Relaxed point defects in KZr2N3 (I4/mmm)

Each is one defect in a periodic cell, named by the atoms that it adds and removes. Nearby atoms may have rearranged, and its site needn't be the most stable one. Unless it was free, the lattice is the bulk crystal's, which may come from another functional.

One N vacancy (K12N35Zr24), relaxed in r2SCAN:
71
Lattice="0 0 11.0795 -2.066 -10.3298 -5.5398 4.1319 -28.9234 -11.0795" pbc="T T T"
N 2.067 -37.21 -13.824
N 2.068 -33.053 -13.845
Zr 2.067 -35.121 -13.093
N 2.068 -35.117 -11.08
N 2.069 -30.986 -11.08
N 2.07 -26.861 -11.08
Zr 2.067 -35.121 -9.066
Zr 2.062 -30.994 -9.063
Zr 2.064 -26.855 -9.063
Zr 2.062 -22.73 -9.062
N 2.067 -37.21 -8.335
N 2.068 -33.053 -8.314
N 2.089 -28.924 -8.284
N 2.069 -24.796 -8.31
N -0.005 -22.723 -8.31
N 2.068 -20.658 -8.305
Zr 0 -20.658 -7.553
K 2.064 -35.121 -5.54
K 2.001 -31.055 -5.54
K 2.001 -26.793 -5.54
K 2.071 -22.721 -5.54
N 0.005 -20.657 -5.54
K 2.065 -18.592 -5.54
N 0.001 -16.526 -5.54
K 2.066 -14.462 -5.54
N -0.004 -12.392 -5.54
Zr 0 -20.658 -3.527
Zr 0.004 -16.524 -3.522
Zr 0.002 -12.398 -3.523
Zr 0.004 -8.26 -3.524
N 2.089 -28.924 -2.795
N 2.069 -24.796 -2.769
N -0.005 -22.723 -2.769
N 2.068 -20.658 -2.775
N -0.002 -18.595 -2.765
N 2.07 -16.531 -2.77
N -0.003 -14.457 -2.77
N -0.023 -10.329 -2.745
Zr 2.062 -30.994 -2.016
Zr 2.064 -26.855 -2.017
Zr 2.062 -22.73 -2.018
Zr 2.065 -18.595 -2.013
Zr 2.066 -14.462 -2.02
N 2.065 -22.727 0
K 0.001 -20.661 0
N 2.061 -18.596 0
K -0.005 -16.533 0
N 2.066 -14.462 0
K 0.065 -12.46 0
K 0.065 -8.198 0
K 0.002 -4.132 0
K 0 0 0
Zr 2.065 -18.595 2.013
Zr 2.066 -14.462 2.02
N -0.023 -10.329 2.745
N -0.002 -18.595 2.765
N 2.07 -16.531 2.77
N -0.003 -14.457 2.77
N -0.002 -6.2 2.775
N -0.001 -2.043 2.795
Zr 0.004 -16.524 3.522
Zr 0.002 -12.398 3.523
Zr 0.004 -8.26 3.524
Zr -0.001 -4.132 3.527
Zr 0 0 3.467
N -0.003 -8.267 5.54
N -0.002 -4.137 5.54
Zr -0.001 -4.132 7.553
Zr 0 0 7.612
N -0.002 -6.2 8.305
N -0.001 -2.043 8.284
